Relaxed structures from a DFT study of these cases:
- tricarbonyl(trimethylenemethane)ruthenium adsorbed on a full inhibitor layer of butyltrihydroxysilane (bound by Si(nBu)(OH)3 + NH2* → SiC4H11O3* + NH3; 3.4 per nm²) on amorphous Si3N4 with 4.3 NH2 and 4.3 NH per nm²
- the reaction [C4H11O3Si]* + Ru(tmm)(CO)3 → [C4H11O3Si]Ru(tmm)(CO)2* + CO (Ru(tmm)(CO)3 = tricarbonyl(trimethylenemethane)ruthenium) at a full inhibitor layer of butyltrihydroxysilane (bound by Si(nBu)(OH)3 + NH2* → SiC4H11O3* + NH3; 3.4 per nm²) on amorphous Si3N4 with 4.3 NH2 and 4.3 NH per nm²
- the reaction N-H* + Ru(tmm)(CO)3 → N-Ru(CO)3(tmm·H)* (Ru(tmm)(CO)3 = tricarbonyl(trimethylenemethane)ruthenium) at a full inhibitor layer of butyltrihydroxysilane (bound by Si(nBu)(OH)3 + NH2* → SiC4H11O3* + NH3; 3.4 per nm²) on amorphous Si3N4 with 4.3 NH2 and 4.3 NH per nm²
- the reaction Ru(tmm)(CO)3 → Ru(tmm)(CO)2* + CO (Ru(tmm)(CO)3 = tricarbonyl(trimethylenemethane)ruthenium) at a full inhibitor layer of butyltrihydroxysilane (bound by Si(nBu)(OH)3 + NH2* → SiC4H11O3* + NH3; 3.4 per nm²) on amorphous Si3N4 with 4.3 NH2 and 4.3 NH per nm²
- tricarbonyl(trimethylenemethane)ruthenium adsorbed on a full inhibitor layer of butyltrihydroxysilane (bound by Si(nBu)(OH)3 + NH2* → SiC4H11O3* + NH3; 3.4 per nm²), less one molecule per cell, on amorphous Si3N4 with 4.3 NH2 and 4.3 NH per nm²
- the reaction [C4H11O3Si]* + Ru(tmm)(CO)3 → [C4H11O3Si]Ru(tmm)(CO)2* + CO (Ru(tmm)(CO)3 = tricarbonyl(trimethylenemethane)ruthenium) at a full inhibitor layer of butyltrihydroxysilane (bound by Si(nBu)(OH)3 + NH2* → SiC4H11O3* + NH3; 3.4 per nm²), less one molecule per cell, on amorphous Si3N4 with 4.3 NH2 and 4.3 NH per nm²
- the reaction N-H* + Ru(tmm)(CO)3 → N-Ru(CO)3(tmm·H)* (Ru(tmm)(CO)3 = tricarbonyl(trimethylenemethane)ruthenium) at a full inhibitor layer of butyltrihydroxysilane (bound by Si(nBu)(OH)3 + NH2* → SiC4H11O3* + NH3; 3.4 per nm²), less one molecule per cell, on amorphous Si3N4 with 4.3 NH2 and 4.3 NH per nm²
- the reaction Ru(tmm)(CO)3 → Ru(tmm)(CO)2* + CO (Ru(tmm)(CO)3 = tricarbonyl(trimethylenemethane)ruthenium) at a full inhibitor layer of butyltrihydroxysilane (bound by Si(nBu)(OH)3 + NH2* → SiC4H11O3* + NH3; 3.4 per nm²), less one molecule per cell, on amorphous Si3N4 with 4.3 NH2 and 4.3 NH per nm²

They can include metastable forms and reference structures, such as a clean host or a free molecule. Learned potentials proposed many of the starting structures, and made any amorphous part.

A slab (C23H70N42O15RuSi35), relaxed in r2SCAN+rVV10 with the first 39 atoms held:
186
Lattice="10.7284 0 0 0.5929 10.8538 0 0 0 32.5" pbc="T T F"
H 2.188 4.547 6
H 5.754 2.33 6.18
H 10.494 4.261 6.169
H 3.997 7.335 6.398
H 6.981 8.052 6.418
H 3.483 2.948 6.589
H 6.258 10.457 6.727
H 5.228 4.859 6.786
Si 1.007 4.577 6.898
H 1.956 8.568 7.009
H 10.335 1.802 7.179
N 3.734 6.919 7.282
Si 5.192 1.868 7.478
N 3.711 2.662 7.536
N 8.811 6.255 7.483
H 2.967 10.382 7.474
N 5.474 0.144 7.553
H 8.732 0.884 7.606
H 11.187 8.916 7.608
N 0.959 6.191 7.706
Si 7.428 7.49 7.714
N 8.138 0.096 7.828
Si 4.791 5.75 7.882
Si 2.231 7.385 7.867
N 10.335 8.554 8.019
N 1.193 3.546 8.275
Si 10.277 6.88 8.401
N 3.258 10.443 8.433
Si 10.619 2.415 8.501
N 6.178 6.616 8.522
Si 6.697 0.455 8.707
N 6.376 2.136 8.839
Si 2.889 3.427 8.774
Si 9.291 9.658 8.783
Si 8.696 4.95 8.914
N 7.897 8.588 8.904
N 9.094 3.269 8.985
N 3.942 4.813 9.137
N 2.371 7.853 9.543
Si 2.257 0.795 9.612
N 0.539 1.14 9.553
Si 3.481 9.258 9.631
Si 7.492 3.033 9.839
N 9.779 5.976 9.789
N 7.278 4.751 9.899
N 3.07 2.264 9.999
N 4.984 8.636 9.973
Si 6.632 8.939 10.02
Si 6.419 6.205 10.227
N 7.106 10.541 10.334
N 9.65 10.523 10.3
Si 3.936 5.065 10.828
N 3.389 10.552 10.812
Si 10.52 0.279 10.886
Si 2.004 7.051 11.094
N 5.004 6.271 11.232
N 6.93 7.657 11.193
N 2.315 5.329 11.283
N 7.768 2.458 11.449
Si 10.019 5.762 11.452
Si 8.433 10.33 11.494
Si 3.639 2.449 11.628
N 4.658 3.772 11.631
Si 4.802 7.951 11.612
N 0.96 9.696 11.617
N 0.405 7.045 11.704
N 10.504 4.13 11.812
N 3.087 7.992 12.126
N 4.716 1.247 12.193
N 10.456 1.368 12.25
Si 9.398 2.787 12.287
N 8.993 8.851 12.315
Si 4.333 10.712 12.271
Si 1.42 4.269 12.364
Si 10.656 8.543 12.362
Si 6.423 1.752 12.509
N 8.721 6.062 12.539
N 2.19 2.712 12.576
H 4.933 4.065 12.568
Si 7.926 7.546 12.606
N 5.202 9.289 12.663
Si 2.161 9.337 12.801
N 7.266 0.305 12.856
H 6.145 9.521 12.942
Si 1.232 1.409 13.211
H 8.53 5.312 13.204
N 2.887 10.832 13.323
O 6.278 2.747 13.776
N 0.902 8.67 13.838
H 8.119 10.834 13.781
N 9.036 3.264 13.896
O 1.379 4.98 13.86
H 4.197 6.105 13.887
O 7.179 7.691 14.058
O 4.024 5.218 14.221
H 9.899 3.496 14.374
H 1.075 7.837 14.39
H 8.524 2.619 14.49
O 0.797 1.767 14.757
H 11.044 9.78 14.808
Si 2.58 5.011 14.984
H 5.338 10.037 15.094
Si 6.049 2.5 15.394
H 1.927 2.92 15.371
O 8.145 9.797 15.446
O 10.638 10.506 15.396
Si 7.13 8.523 15.489
H 9.129 9.882 15.544
O 4.644 1.707 15.608
H 3.043 10.765 15.612
H 3.88 2.311 15.692
O 2.636 3.525 15.673
H 6.857 4.753 15.712
H 4.675 8.532 15.683
C 5.482 9.257 15.848
H 7.26 0.614 15.863
O 7.298 1.587 15.91
Si 0.42 0.696 16.004
H 2.624 7.279 16.015
H 5.208 4.616 16.237
C 6.172 4.112 16.281
C 9.413 5.361 16.295
C 2.358 6.263 16.33
O 10.306 4.684 16.405
H 8.041 6.665 16.418
O 2.432 10.828 16.358
H 1.303 6.313 16.604
O 7.603 7.49 16.699
C 5.366 9.892 17.246
H 4.653 10.714 17.2
H 10.314 2.61 17.253
H 9.381 1.176 17.533
C 10.409 1.544 17.466
H 4.205 6.236 17.479
H 6.315 10.353 17.535
H 3.255 4.774 17.642
C 3.179 5.864 17.58
O 0.83 8.707 17.555
C 6.622 3.975 17.738
H 7.653 3.6 17.771
C 10.476 8.413 17.827
H 3.957 8.486 17.974
H 2.439 1.747 18.239
H 5.805 2.029 18.178
H 6.629 4.969 18.202
C 4.904 8.917 18.312
H 5.617 8.091 18.408
H 4.71 3.354 18.514
C 5.759 3.044 18.585
H 1.52 3.196 18.597
Ru 8.834 8.014 18.628
C 0.395 1.374 18.815
C 8.393 9.827 18.83
C 1.696 2.164 18.928
C 2.59 6.354 18.899
H 2.452 7.437 18.876
H 0.602 0.315 19.008
H 8.603 5.131 18.988
H 1.588 5.923 19.008
O 7.652 0.08 19.116
C 9.275 5.9 19.345
H 10.327 5.644 19.359
H 10.442 1.701 19.609
H 3.951 10.393 19.557
C 4.696 9.599 19.654
H 6.71 6.499 19.83
C 6.206 3.028 20.04
H 4.444 6.415 20.012
H 5.62 10.059 20.014
H 7.252 2.723 20.118
H 3.589 4.877 20.134
C 3.453 5.96 20.087
C 7.428 7.214 20.214
C 8.79 6.822 20.318
C 2.237 2.168 20.351
H 3.216 2.646 20.411
H 4.346 8.901 20.418
H 6.111 4.018 20.495
H 5.616 2.327 20.634
H 10.762 7.704 20.594
C 9.697 7.909 20.59
H 2.344 1.151 20.735
H 7.04 7.972 20.883
H 1.56 2.702 21.024
H 3.011 6.282 21.032
H 9.375 8.698 21.259

A slab (C22H70N42O14RuSi35), relaxed in r2SCAN+rVV10 with the first 39 atoms held:
184
Lattice="10.7284 0 0 0.5929 10.8538 0 0 0 32.5" pbc="T T F"
H 2.188 4.547 6
H 5.754 2.33 6.18
H 10.494 4.261 6.169
H 3.997 7.335 6.398
H 6.981 8.052 6.418
H 3.483 2.948 6.589
H 6.258 10.457 6.727
H 5.228 4.859 6.786
Si 1.007 4.577 6.898
H 1.956 8.568 7.009
H 10.335 1.802 7.179
N 3.734 6.919 7.282
Si 5.192 1.868 7.478
N 3.711 2.662 7.536
N 8.811 6.255 7.483
H 2.967 10.382 7.474
N 5.474 0.144 7.553
H 8.732 0.884 7.606
H 11.187 8.916 7.608
N 0.959 6.191 7.706
Si 7.428 7.49 7.714
N 8.138 0.096 7.828
Si 4.791 5.75 7.882
Si 2.231 7.385 7.867
N 10.335 8.554 8.019
N 1.193 3.546 8.275
Si 10.277 6.88 8.401
N 3.258 10.443 8.433
Si 10.619 2.415 8.501
N 6.178 6.616 8.522
Si 6.697 0.455 8.707
N 6.376 2.136 8.839
Si 2.889 3.427 8.774
Si 9.291 9.658 8.783
Si 8.696 4.95 8.914
N 7.897 8.588 8.904
N 9.094 3.269 8.985
N 3.942 4.813 9.137
N 2.371 7.853 9.543
Si 2.257 0.794 9.614
N 0.538 1.135 9.551
Si 3.478 9.261 9.635
Si 7.492 3.033 9.838
N 9.791 5.972 9.783
N 7.275 4.75 9.893
N 3.075 2.262 9.994
N 4.98 8.64 9.987
Si 6.63 8.937 10.017
Si 6.414 6.203 10.224
N 7.105 10.538 10.339
N 9.647 10.51 10.303
Si 3.933 5.07 10.829
N 3.389 10.554 10.817
Si 10.518 0.268 10.883
Si 2.002 7.062 11.106
N 5.001 6.276 11.235
N 6.938 7.648 11.172
N 2.316 5.335 11.294
N 7.764 2.459 11.449
Si 10.038 5.75 11.44
Si 8.43 10.318 11.499
Si 3.645 2.445 11.62
N 4.654 3.776 11.634
Si 4.796 7.956 11.626
N 0.957 9.687 11.623
N 0.406 7.046 11.725
N 10.514 4.114 11.789
N 3.082 7.998 12.148
N 4.718 1.244 12.188
N 10.446 1.36 12.239
Si 9.401 2.788 12.28
N 8.982 8.84 12.329
Si 4.33 10.711 12.283
Si 1.42 4.253 12.356
Si 10.65 8.546 12.387
Si 6.422 1.749 12.505
N 8.722 6.025 12.491
N 2.194 2.701 12.558
H 4.939 4.065 12.568
Si 7.938 7.506 12.565
N 5.206 9.289 12.687
Si 2.145 9.348 12.83
N 7.266 0.302 12.86
H 6.151 9.526 12.966
Si 1.227 1.405 13.189
H 8.536 5.292 13.175
N 2.884 10.838 13.33
H 7.57 0.037 13.788
O 6.259 2.741 13.778
N 9.027 3.286 13.881
O 1.345 4.933 13.862
H 4.039 6.14 13.894
N 0.87 8.728 13.872
O 7.173 7.553 14.001
O 3.962 5.273 14.31
H 9.86 3.599 14.366
H 8.537 2.633 14.483
H 1.019 7.926 14.476
O 0.759 1.815 14.701
H 4.791 8.253 14.91
H 10.932 9.941 14.937
Si 2.507 4.961 15.019
H 1.944 2.845 15.336
Si 6.048 2.474 15.391
Si 7.079 8.181 15.508
O 10.514 10.646 15.511
O 7.817 9.637 15.579
O 4.64 1.718 15.67
H 3.869 2.323 15.726
O 2.633 3.462 15.662
H 7.133 4.574 15.73
H 8.784 9.736 15.693
O 7.252 1.481 15.856
C 5.274 8.195 15.892
H 7.06 0.536 15.96
Si 0.235 0.948 16.033
H 2.316 0.103 16.089
H 5.427 4.717 16.099
H 2.369 7.16 16.135
C 6.304 4.087 16.267
H 5.049 7.191 16.278
C 2.15 6.122 16.407
H 4.868 10.252 16.399
H 1.079 6.088 16.645
O 7.974 7.253 16.569
O 1.611 0.375 16.686
H 7.732 6.324 16.658
H 3.583 9.122 16.824
C 4.67 9.255 16.812
H 10.32 3.109 16.965
H 9.065 1.898 17.152
C 10.141 2.063 17.252
H 4.037 5.772 17.428
O 1.044 8.746 17.445
C 2.963 5.725 17.653
C 6.613 3.938 17.763
C 10.714 8.408 17.753
H 7.619 3.522 17.884
H 2.762 4.676 17.885
H 5.673 2.039 18.126
H 6.627 4.928 18.238
C 5.168 9.21 18.246
H 1.947 2.211 18.334
H 6.246 9.387 18.263
H 4.614 3.41 18.385
C 5.64 3.053 18.536
Ru 9.06 7.988 18.519
H 5.03 8.199 18.648
C 8.568 9.798 18.582
O 7.749 0.063 18.749
H 4.002 0.386 18.741
C 10.587 1.856 18.712
H 2.913 7.614 18.691
H 10.672 0.785 18.934
H 1.06 3.62 18.895
H 8.815 5.127 18.872
C 2.698 6.563 18.896
C 1.181 2.539 19.043
H 1.631 6.521 19.134
C 4.457 10.227 19.129
H 3.38 10.037 19.151
C 9.456 5.895 19.291
H 9.81 2.239 19.384
H 10.502 5.634 19.385
H 6.85 6.507 19.596
H 4.587 6.124 19.865
C 5.97 3.004 20.021
C 7.549 7.221 20.014
C 3.516 6.078 20.083
H 6.978 2.613 20.179
C 8.899 6.823 20.22
H 4.833 10.202 20.155
H 3.28 5.038 20.325
C 1.64 2.261 20.467
H 5.921 3.998 20.473
C 9.78 7.925 20.536
H 1.776 1.188 20.625
H 5.276 2.356 20.56
H 10.842 7.727 20.623
H 7.123 7.992 20.644
H 2.592 2.748 20.686
H 3.336 6.681 20.974
H 0.906 2.615 21.196
H 9.405 8.717 21.172

A slab (C19H61N43O12RuSi34), relaxed in r2SCAN+rVV10 with the first 39 atoms held:
170
Lattice="10.7284 0 0 0.5929 10.8538 0 0 0 32.5" pbc="T T F"
H 2.188 4.547 6
H 5.754 2.33 6.18
H 10.494 4.261 6.169
H 3.997 7.335 6.398
H 6.981 8.052 6.418
H 3.483 2.948 6.589
H 6.258 10.457 6.727
H 5.228 4.859 6.786
Si 1.007 4.577 6.898
H 1.956 8.568 7.009
H 10.335 1.802 7.179
N 3.734 6.919 7.282
Si 5.192 1.868 7.478
N 3.711 2.662 7.536
N 8.811 6.255 7.483
H 2.967 10.382 7.474
N 5.474 0.144 7.553
H 8.732 0.884 7.606
H 11.187 8.916 7.608
N 0.959 6.191 7.706
Si 7.428 7.49 7.714
N 8.138 0.096 7.828
Si 4.791 5.75 7.882
Si 2.231 7.385 7.867
N 10.335 8.554 8.019
N 1.193 3.546 8.275
Si 10.277 6.88 8.401
N 3.258 10.443 8.433
Si 10.619 2.415 8.501
N 6.178 6.616 8.522
Si 6.697 0.455 8.707
N 6.376 2.136 8.839
Si 2.889 3.427 8.774
Si 9.291 9.658 8.783
Si 8.696 4.95 8.914
N 7.897 8.588 8.904
N 9.094 3.269 8.985
N 3.942 4.813 9.137
N 2.371 7.853 9.543
N 0.55 1.138 9.548
Si 2.268 0.794 9.618
Si 3.486 9.261 9.631
Si 7.498 3.025 9.848
N 9.797 5.966 9.782
N 7.279 4.742 9.903
N 3.079 2.262 10.001
N 4.981 8.636 10.005
Si 6.638 8.928 10.033
Si 6.416 6.196 10.214
N 7.1 10.538 10.34
N 9.642 10.546 10.3
Si 3.922 5.081 10.825
N 3.432 10.558 10.817
Si 10.528 0.273 10.874
Si 1.97 7.057 11.095
N 6.987 7.604 11.116
N 5.003 6.274 11.234
N 2.302 5.334 11.291
Si 10.031 5.748 11.442
N 7.792 2.451 11.465
Si 8.426 10.358 11.504
Si 3.665 2.445 11.622
N 4.642 3.787 11.604
Si 4.747 7.936 11.618
N 0.975 9.68 11.569
N 0.385 7.052 11.733
N 10.505 4.104 11.781
N 3.05 7.971 12.149
N 10.496 1.352 12.247
N 4.74 1.271 12.26
Si 9.431 2.757 12.276
N 8.976 8.859 12.295
Si 4.389 10.705 12.279
Si 1.412 4.248 12.356
Si 10.642 8.573 12.376
H 5.1 4.017 12.483
N 8.742 6.05 12.528
Si 7.92 7.537 12.529
Si 6.459 1.769 12.588
N 2.222 2.709 12.586
N 5.265 9.27 12.612
Si 2.15 9.367 12.793
N 7.384 0.371 12.906
H 8.382 5.261 13.056
Si 1.264 1.401 13.216
N 2.927 10.827 13.317
H 5.656 9.141 13.536
O 1.286 4.916 13.848
N 0.866 8.804 13.84
H 7.924 10.684 13.763
N 6.231 2.877 13.852
N 9.06 3.211 13.905
H 3.184 6.951 13.884
O 7.145 7.637 13.966
H 6.992 3.441 14.201
H 5.405 2.911 14.43
H 9.873 3.611 14.362
H 8.722 2.463 14.502
H 3.133 3.272 14.472
H 0.991 8.053 14.509
H 9.552 6.446 14.591
O 0.846 1.764 14.745
O 3.076 6.659 14.808
H 10.895 9.969 14.939
O 3.46 4.002 15.021
Si 2.349 5.222 15.071
O 9.453 7.15 15.245
Si 7.947 7.798 15.416
O 5.367 10.64 15.354
H 2.978 10.571 15.554
O 10.595 10.636 15.623
O 8.13 9.382 15.742
H 9.013 9.797 15.808
Si 0.51 0.782 16.034
H 6.333 6.168 16.225
O 2.469 10.787 16.349
C 5.076 0.255 16.357
H 0.367 5.074 16.422
C 1.411 5.298 16.674
C 6.96 6.924 16.714
O 7.778 2.769 16.799
H 1.239 7.461 16.792
H 10.164 2.632 17.184
H 6.265 7.638 17.172
C 6.972 2.099 17.268
H 3.221 2.494 17.284
H 1.741 4.479 17.321
H 8.539 5.573 17.281
H 3.612 6.842 17.337
C 10.798 1.798 17.504
C 1.476 6.619 17.451
C 7.842 6.254 17.779
H 0.994 2.257 17.874
H 4.452 3.703 17.902
Ru 5.552 1.069 18.006
C 4.032 2.707 17.968
C 2.83 6.864 18.105
H 2.662 9.016 18.142
H 0.702 6.62 18.226
H 9.195 0.569 18.276
H 6.41 4.753 18.308
H 8.461 7.008 18.28
H 2.844 0.382 18.471
C 10.115 1.036 18.643
C 7.154 10.426 18.652
C 7.054 5.473 18.827
H 3.049 6.043 18.799
C 2.868 8.199 18.836
H 0.026 0.21 18.98
C 3.657 0.635 19.138
O 7.726 9.522 19.058
C 4.114 1.988 19.201
H 5.48 6.924 19.179
H 3.842 8.387 19.294
H 7.753 4.88 19.427
H 9.159 2.765 19.479
H 2.117 8.232 19.63
C 6.212 6.347 19.745
C 9.793 1.941 19.828
C 5.321 2.187 19.945
H 5.786 3.165 19.94
H 4.395 10.851 20.001
H 10.722 2.402 20.182
H 6.84 7.053 20.293
H 5.66 5.75 20.474
H 8.147 0.799 20.652
H 5.493 1.579 20.825
C 9.107 1.209 20.972
H 9.718 0.376 21.328
H 8.92 1.872 21.818

A slab (C19H61N43O12RuSi34), relaxed in r2SCAN+rVV10 with the first 39 atoms held:
170
Lattice="10.7284 0 0 0.5929 10.8538 0 0 0 32.5" pbc="T T F"
H 2.188 4.547 6
H 5.754 2.33 6.18
H 10.494 4.261 6.169
H 3.997 7.335 6.398
H 6.981 8.052 6.418
H 3.483 2.948 6.589
H 6.258 10.457 6.727
H 5.228 4.859 6.786
Si 1.007 4.577 6.898
H 1.956 8.568 7.009
H 10.335 1.802 7.179
N 3.734 6.919 7.282
Si 5.192 1.868 7.478
N 3.711 2.662 7.536
N 8.811 6.255 7.483
H 2.967 10.382 7.474
N 5.474 0.144 7.553
H 8.732 0.884 7.606
H 11.187 8.916 7.608
N 0.959 6.191 7.706
Si 7.428 7.49 7.714
N 8.138 0.096 7.828
Si 4.791 5.75 7.882
Si 2.231 7.385 7.867
N 10.335 8.554 8.019
N 1.193 3.546 8.275
Si 10.277 6.88 8.401
N 3.258 10.443 8.433
Si 10.619 2.415 8.501
N 6.178 6.616 8.522
Si 6.697 0.455 8.707
N 6.376 2.136 8.839
Si 2.889 3.427 8.774
Si 9.291 9.658 8.783
Si 8.696 4.95 8.914
N 7.897 8.588 8.904
N 9.094 3.269 8.985
N 3.942 4.813 9.137
N 2.371 7.853 9.543
Si 2.264 0.794 9.616
N 0.547 1.144 9.559
Si 3.484 9.259 9.632
Si 7.495 3.029 9.846
N 9.784 5.975 9.788
N 7.276 4.746 9.895
N 3.087 2.255 9.991
N 4.98 8.634 9.994
Si 6.631 8.936 10.022
Si 6.414 6.198 10.221
N 7.102 10.54 10.336
N 9.649 10.543 10.298
Si 3.925 5.073 10.824
N 3.41 10.553 10.819
Si 10.526 0.277 10.887
Si 1.986 7.051 11.091
N 5.002 6.267 11.232
N 6.942 7.637 11.158
N 2.302 5.327 11.28
Si 10.021 5.751 11.447
N 7.786 2.457 11.462
Si 8.431 10.353 11.496
Si 3.652 2.441 11.62
N 4.637 3.777 11.603
Si 4.79 7.936 11.626
N 0.969 9.684 11.594
N 0.397 7.044 11.722
N 10.492 4.109 11.789
N 3.068 7.971 12.144
N 4.724 1.259 12.253
N 10.474 1.352 12.267
Si 9.415 2.767 12.279
Si 1.412 4.237 12.338
N 8.987 8.856 12.284
Si 4.359 10.707 12.278
Si 10.647 8.555 12.365
N 2.194 2.694 12.542
H 5.101 4.001 12.481
N 8.71 6.046 12.509
Si 6.443 1.762 12.565
Si 7.933 7.54 12.55
N 5.198 9.274 12.671
Si 2.153 9.345 12.8
N 7.341 0.348 12.881
Si 1.255 1.41 13.218
H 6.038 9.35 13.22
H 8.588 5.382 13.267
N 2.906 10.823 13.326
N 6.202 2.869 13.823
O 1.305 4.907 13.828
N 0.872 8.741 13.848
H 7.988 10.731 13.784
N 9.047 3.194 13.919
H 3.295 6.827 13.854
O 7.146 7.702 13.965
H 6.95 3.448 14.173
H 5.381 2.862 14.41
H 9.862 3.584 14.383
H 8.713 2.422 14.488
H 1.024 7.944 14.458
O 3.346 6.404 14.73
O 0.898 1.777 14.776
H 11.005 9.899 14.938
Si 2.316 5.189 15.082
H 2.743 3.034 15.321
O 3.247 3.858 15.358
O 8.105 9.752 15.398
H 3.08 10.593 15.428
Si 7.524 8.224 15.482
H 9.033 9.998 15.587
O 10.713 10.588 15.613
H 5.145 8.512 15.779
Si 0.629 0.725 16.039
O 8.682 7.167 15.969
H 6.998 5.005 16.077
H 0.516 6.321 16.306
O 2.621 10.76 16.267
C 5.961 8.286 16.476
H 8.348 3.062 16.605
H 5.227 5.062 16.573
C 1.271 5.568 16.562
C 6.192 4.579 16.666
H 0.695 4.654 16.765
H 8.945 7.154 16.894
H 5.731 7.289 16.867
H 2.863 7.801 16.948
C 6.229 3.186 16.986
C 7.539 2.659 17.201
H 6.168 10.307 17.204
H 11.164 8.312 17.325
H 10.269 2.473 17.356
H 7.653 1.635 17.538
C 0.21 1.637 17.588
C 5.99 9.309 17.618
H 1.991 2.858 17.751
C 2.059 5.988 17.816
C 5.231 2.744 17.904
H 4.251 3.2 17.858
H 2.994 5.415 17.873
C 2.381 7.482 17.877
C 1.154 8.346 18.149
H 5.008 9.346 18.102
H 10.351 0.962 18.224
H 8.045 8.98 18.187
H 5.272 1.729 18.28
H 1.441 9.391 18.273
C 1.423 2.152 18.37
H 2.106 1.322 18.578
H 1.493 5.722 18.714
O 9.252 5.933 18.718
H 3.111 7.644 18.676
C 7.056 9.009 18.665
Ru 6.818 4.099 18.761
C 8.342 5.232 18.774
H 0.641 8.019 19.058
H 6.884 8.007 19.078
H 6.725 0.175 19.401
H 0.389 3.691 19.458
C 5.629 5.313 19.642
C 1.038 2.834 19.677
C 7.085 10.034 19.79
H 2.848 4.005 19.915
O 4.9 6.043 20.139
H 0.433 2.141 20.274
C 7.28 3.04 20.294
H 6.115 10.094 20.289
C 2.249 3.288 20.48
H 7.836 9.793 20.543
H 2.894 2.441 20.726
O 7.565 2.388 21.19
H 1.956 3.769 21.415

A slab (C19H61N43O12RuSi34), relaxed in r2SCAN+rVV10 with the first 39 atoms held:
170
Lattice="10.7284 0 0 0.5929 10.8538 0 0 0 32.5" pbc="T T F"
H 2.188 4.547 6
H 5.754 2.33 6.18
H 10.494 4.261 6.169
H 3.997 7.335 6.398
H 6.981 8.052 6.418
H 3.483 2.948 6.589
H 6.258 10.457 6.727
H 5.228 4.859 6.786
Si 1.007 4.577 6.898
H 1.956 8.568 7.009
H 10.335 1.802 7.179
N 3.734 6.919 7.282
Si 5.192 1.868 7.478
N 3.711 2.662 7.536
N 8.811 6.255 7.483
H 2.967 10.382 7.474
N 5.474 0.144 7.553
H 8.732 0.884 7.606
H 11.187 8.916 7.608
N 0.959 6.191 7.706
Si 7.428 7.49 7.714
N 8.138 0.096 7.828
Si 4.791 5.75 7.882
Si 2.231 7.385 7.867
N 10.335 8.554 8.019
N 1.193 3.546 8.275
Si 10.277 6.88 8.401
N 3.258 10.443 8.433
Si 10.619 2.415 8.501
N 6.178 6.616 8.522
Si 6.697 0.455 8.707
N 6.376 2.136 8.839
Si 2.889 3.427 8.774
Si 9.291 9.658 8.783
Si 8.696 4.95 8.914
N 7.897 8.588 8.904
N 9.094 3.269 8.985
N 3.942 4.813 9.137
N 2.371 7.853 9.543
Si 2.266 0.794 9.619
N 0.548 1.14 9.551
Si 3.485 9.261 9.631
Si 7.497 3.026 9.847
N 9.791 5.968 9.785
N 7.273 4.74 9.889
N 3.083 2.259 9.998
N 4.98 8.637 10.006
Si 6.638 8.93 10.032
Si 6.422 6.196 10.218
N 7.099 10.539 10.339
N 9.64 10.544 10.301
Si 3.926 5.081 10.823
N 3.422 10.555 10.821
Si 10.521 0.277 10.877
Si 1.973 7.049 11.091
N 6.987 7.611 11.119
N 5.006 6.273 11.235
N 2.303 5.329 11.283
Si 10.017 5.748 11.447
N 7.789 2.454 11.463
Si 8.423 10.362 11.507
Si 3.658 2.445 11.624
N 4.639 3.785 11.604
Si 4.752 7.935 11.618
N 0.967 9.685 11.582
N 0.387 7.047 11.725
N 10.504 4.113 11.807
N 10.481 1.355 12.249
N 3.052 7.963 12.15
N 4.732 1.27 12.26
Si 9.419 2.767 12.285
N 8.976 8.867 12.304
Si 4.379 10.708 12.282
Si 1.42 4.244 12.354
Si 10.638 8.563 12.366
H 5.109 4.018 12.474
N 8.691 6.029 12.486
Si 7.926 7.533 12.53
Si 6.451 1.774 12.582
N 2.209 2.7 12.566
N 5.253 9.275 12.617
Si 2.151 9.357 12.789
N 7.373 0.376 12.904
Si 1.255 1.402 13.204
H 8.651 5.427 13.302
N 2.913 10.823 13.325
H 5.691 9.158 13.519
O 1.34 4.92 13.846
N 0.875 8.751 13.839
H 7.911 10.691 13.764
N 6.228 2.874 13.852
N 9.048 3.197 13.918
H 3.239 6.932 13.942
O 7.14 7.662 13.96
H 6.963 3.501 14.145
H 5.372 2.972 14.376
H 9.85 3.599 14.391
H 1.041 7.935 14.418
H 8.684 2.452 14.502
O 0.845 1.773 14.742
H 3.053 3.14 14.941
O 3.137 6.624 14.861
H 11.011 9.865 14.918
Si 2.347 5.218 15.1
O 3.446 3.989 15.182
O 4.813 0.044 15.347
O 9.199 7.096 15.431
Si 7.799 7.964 15.439
O 8.104 9.561 15.594
O 10.679 10.543 15.594
H 9.021 9.904 15.652
H 3.034 10.685 15.714
Si 0.482 0.798 16.026
H 9.763 7.153 16.208
C 5.158 0.56 16.313
H 0.321 4.952 16.341
H 5.989 6.599 16.318
O 1.894 0.083 16.472
C 1.305 5.334 16.641
H 1.008 7.501 16.57
C 6.612 7.398 16.737
O 7.323 3.681 16.794
H 5.931 8.225 16.972
H 9.492 2.016 17.193
C 6.704 2.808 17.206
C 1.143 6.705 17.315
C 10.546 1.805 17.416
H 0.317 2.779 17.433
H 1.68 4.623 17.385
H 2.944 2.233 17.575
H 3.221 7.18 17.592
H 7.95 6.041 17.735
Ru 5.632 1.41 17.95
H 10.966 6.697 17.939
C 7.316 6.89 18.005
H 3.927 3.685 18.147
C 3.756 2.616 18.181
C 2.315 7.101 18.205
H 1.936 9.231 18.213
C 7.016 0.176 18.418
H 7.981 7.666 18.405
H 3.234 0.047 18.62
H 5.613 5.767 18.68
H 10.229 0.135 18.762
C 10.656 1.142 18.794
O 8.391 10.263 18.753
H 2.495 6.298 18.93
C 2.048 8.413 18.928
H 5.086 8.228 19.022
H 0.983 1.015 19.056
C 6.348 6.461 19.107
C 4.044 0.456 19.211
C 4.154 1.878 19.339
H 1.127 8.351 19.516
H 8.907 2.083 19.616
H 2.858 8.675 19.61
C 5.633 7.637 19.759
C 9.96 1.943 19.889
H 10.398 2.947 19.931
H 6.898 5.902 19.872
C 5.351 2.34 19.973
H 5.551 3.405 19.995
H 5.028 10.685 20.005
H 6.354 8.3 20.245
H 4.915 7.307 20.513
H 5.77 1.758 20.784
H 9.6 0.279 21.227
C 10.057 1.272 21.251
H 0.372 1.146 21.55
H 9.555 1.854 22.026
